Relaxed structures from a DFT study of these cases:
- Hf vacancy in Al3Hf (I4/mmm)
- Al vacancy in Al3Hf (I4/mmm)
- interstitial Hf in Al3Hf (I4/mmm)
- interstitial Al in Al3Hf (I4/mmm)
- Al on Hf's site in Al3Hf (I4/mmm)
- Hf on Al's site in Al3Hf (I4/mmm)

They can include metastable forms and reference structures, such as a clean host or a free molecule. Learned potentials proposed many of the starting structures, and made any amorphous part.

A periodic cell (Al193Hf63), relaxed in r2SCAN:
256
Lattice="0 0 17.7043 0 15.692 8.8522 -15.692 0 8.8522" pbc="T T T"
Al 0 0 0
Al -2.004 0 2.19
Al 0 2.004 2.19
Al -7.846 0 4.426
Al -3.929 0 4.422
Al 0 0 4.383
Hf -1.951 1.951 4.393
Al -3.919 3.919 4.433
Al 0 3.929 4.422
Al 0 7.846 4.426
Al -9.805 0 6.639
Al -5.883 0 6.637
Al -1.958 0 6.628
Al -7.844 1.962 6.639
Al -3.919 1.956 6.632
Al 0 1.958 6.628
Al -5.882 3.922 6.637
Al -1.956 3.919 6.632
Al -3.922 5.882 6.637
Al 0 5.883 6.637
Al -1.962 7.844 6.639
Al 0 9.805 6.639
Hf -11.749 0 8.852
Hf -7.84 0 8.852
Hf -3.919 0 8.852
Hf 0 0 8.852
Al -13.738 1.954 8.852
Al -9.802 1.966 8.852
Al -5.88 1.96 8.852
Al -1.958 1.958 8.852
Hf -11.761 3.931 8.852
Hf -7.842 3.924 8.852
Hf -3.918 3.918 8.852
Hf 0 3.919 8.852
Al -9.803 5.889 8.852
Al -5.882 5.882 8.852
Al -1.96 5.88 8.852
Hf -7.846 7.846 8.852
Hf -3.924 7.842 8.852
Hf 0 7.84 8.852
Al -5.889 9.803 8.852
Al -1.966 9.802 8.852
Hf 0 11.749 8.852
Hf -3.931 11.761 8.852
Al -1.954 13.738 8.852
Al -13.688 0 11.042
Al 0 13.688 11.042
Al -9.805 0 11.065
Al -5.883 0 11.067
Al -1.958 0 11.076
Al -11.757 1.975 11.054
Al -7.844 1.962 11.065
Al -3.919 1.956 11.072
Al 0 1.958 11.076
Al -13.717 3.935 11.054
Al -9.8 3.928 11.065
Al -5.882 3.922 11.067
Al -1.956 3.919 11.072
Al -11.764 5.892 11.065
Al -7.845 5.886 11.065
Al -3.922 5.882 11.067
Al 0 5.883 11.067
Al -9.806 7.847 11.065
Al -5.886 7.845 11.065
Al -1.962 7.844 11.065
Al -7.847 9.806 11.065
Al -3.928 9.8 11.065
Al 0 9.805 11.065
Al -5.892 11.764 11.065
Al -1.975 11.757 11.054
Al -3.935 13.717 11.054
Hf -13.741 1.951 13.245
Hf -1.951 13.741 13.245
Al -11.763 0 13.274
Al -7.846 0 13.278
Al -3.929 0 13.282
Al 0 0 13.322
Hf -9.804 1.963 13.277
Hf -5.888 1.963 13.279
Hf -1.951 1.951 13.312
Al -11.773 3.919 13.285
Al -7.846 3.925 13.278
Al -3.919 3.919 13.272
Al 0 3.929 13.282
Hf -13.729 5.888 13.277
Hf -9.808 5.884 13.279
Hf -5.884 5.884 13.278
Hf -1.963 5.888 13.279
Al -11.767 7.846 13.278
Al -7.846 7.846 13.278
Al -3.925 7.846 13.278
Al 0 7.846 13.278
Hf -13.729 9.804 13.279
Hf -9.808 9.808 13.278
Hf -5.884 9.808 13.279
Hf -1.963 9.804 13.277
Al -7.846 11.767 13.278
Al -3.919 11.773 13.285
Al 0 11.763 13.274
Hf -9.804 13.729 13.279
Hf -5.888 13.729 13.277
Al -13.734 0 15.48
Al -9.809 0 15.489
Al -5.887 0 15.492
Al -2.004 0 15.514
Al -11.773 1.956 15.484
Al -7.848 1.962 15.491
Al -3.935 1.975 15.503
Al 0 2.004 15.514
Al -13.736 3.919 15.484
Al -9.81 3.922 15.489
Al -5.892 3.928 15.492
Al -1.975 3.935 15.503
Al -11.77 5.882 15.489
Al -7.847 5.886 15.491
Al -3.928 5.892 15.492
Al 0 5.887 15.492
Al -13.73 7.844 15.491
Al -9.806 7.845 15.491
Al -5.886 7.847 15.491
Al -1.962 7.848 15.491
Al -11.764 9.8 15.492
Al -7.845 9.806 15.491
Al -3.922 9.81 15.489
Al 0 9.809 15.489
Al -13.717 11.757 15.503
Al -9.8 11.764 15.492
Al -5.882 11.77 15.489
Al -1.956 11.773 15.484
Al -11.757 13.717 15.503
Al -7.844 13.73 15.491
Al -3.919 13.736 15.484
Al 0 13.734 15.48
Hf -11.773 0 17.704
Hf -7.852 0 17.704
Hf -3.943 0 17.704
Al -13.734 1.958 17.704
Al -9.812 1.96 17.704
Al -5.89 1.966 17.704
Al -1.954 1.954 17.704
Hf -11.774 3.918 17.704
Hf -7.85 3.924 17.704
Hf -3.931 3.931 17.704
Hf 0 3.943 17.704
Al -13.732 5.88 17.704
Al -9.81 5.882 17.704
Al -5.889 5.889 17.704
Al -1.966 5.89 17.704
Hf -11.768 7.842 17.704
Hf -7.846 7.846 17.704
Hf -3.924 7.85 17.704
Hf 0 7.852 17.704
Al -13.726 9.802 17.704
Al -9.803 9.803 17.704
Al -5.882 9.81 17.704
Al -1.96 9.812 17.704
Hf -11.761 11.761 17.704
Hf -7.842 11.768 17.704
Hf -3.918 11.774 17.704
Hf 0 11.773 17.704
Al -13.738 13.738 17.704
Al -9.802 13.726 17.704
Al -5.88 13.732 17.704
Al -1.958 13.734 17.704
Al -13.734 0 19.928
Al -9.809 0 19.919
Al -5.887 0 19.917
Al -11.773 1.956 19.924
Al -7.848 1.962 19.917
Al -3.935 1.975 19.906
Al -13.736 3.919 19.924
Al -9.81 3.922 19.919
Al -5.892 3.928 19.917
Al -1.975 3.935 19.906
Al -11.77 5.882 19.919
Al -7.847 5.886 19.918
Al -3.928 5.892 19.917
Al 0 5.887 19.917
Al -13.73 7.844 19.917
Al -9.806 7.845 19.918
Al -5.886 7.847 19.918
Al -1.962 7.848 19.917
Al -11.764 9.8 19.917
Al -7.845 9.806 19.918
Al -3.922 9.81 19.919
Al 0 9.809 19.919
Al -13.717 11.757 19.906
Al -9.8 11.764 19.917
Al -5.882 11.77 19.919
Al -1.956 11.773 19.924
Al -11.757 13.717 19.906
Al -7.844 13.73 19.917
Al -3.919 13.736 19.924
Al 0 13.734 19.928
Al -11.763 0 22.134
Hf -9.804 1.963 22.131
Hf -5.888 1.963 22.129
Al -11.773 3.919 22.124
Al -7.846 3.925 22.13
Hf -13.729 5.888 22.131
Hf -9.808 5.884 22.13
Hf -5.884 5.884 22.131
Hf -1.963 5.888 22.129
Al -11.767 7.846 22.13
Al -7.846 7.846 22.13
Al -3.925 7.846 22.13
Hf -13.729 9.804 22.129
Hf -9.808 9.808 22.131
Hf -5.884 9.808 22.13
Hf -1.963 9.804 22.131
Al -11.773 11.773 22.137
Al -7.846 11.767 22.13
Al -3.919 11.773 22.124
Al 0 11.763 22.134
Hf -13.741 13.741 22.097
Hf -9.804 13.729 22.129
Hf -5.888 13.729 22.131
Hf -13.741 1.951 22.164
Hf -1.951 13.741 22.164
Al -9.8 3.928 24.344
Al -11.764 5.892 24.344
Al -7.845 5.886 24.343
Al -13.73 7.848 24.344
Al -9.806 7.847 24.343
Al -5.886 7.845 24.343
Al -11.77 9.81 24.341
Al -7.847 9.806 24.343
Al -3.928 9.8 24.344
Al -13.736 11.773 24.336
Al -9.81 11.77 24.341
Al -5.892 11.764 24.344
Al -11.773 13.736 24.336
Al -7.848 13.73 24.344
Al -13.688 0 24.366
Al -11.757 1.975 24.355
Al -13.717 3.935 24.355
Al -1.975 11.757 24.355
Al -3.935 13.717 24.355
Al 0 13.688 24.366
Al -13.726 5.89 26.556
Hf -11.768 7.85 26.556
Al -13.732 9.812 26.556
Al -9.81 9.81 26.556
Hf -11.774 11.774 26.556
Hf -7.85 11.768 26.556
Al -13.734 13.734 26.556
Al -9.812 13.732 26.556
Al -5.89 13.726 26.556
Al -13.73 7.848 28.769
Al -11.77 9.81 28.772
Al -13.736 11.773 28.776
Al -9.81 11.77 28.772
Al -11.773 13.736 28.776
Al -7.848 13.73 28.769
Al -11.773 11.773 30.976
Hf -13.741 13.741 31.016
